Relaxed crystal structures

NdNiSiN (P4/nmm), relaxed in PBEsol:
{"group": "P4/nmm", "origin": 2, "cell": {"a": 3.721, "c": 8.267}, "sites": [["Nd", "2c", 0.25, 0.25, 0.3418], ["Ni", "2a", 0.75, 0.25, 0], ["Si", "2c", 0.25, 0.25, 0.8453], ["N", "2c", 0.25, 0.25, 0.6324]]}
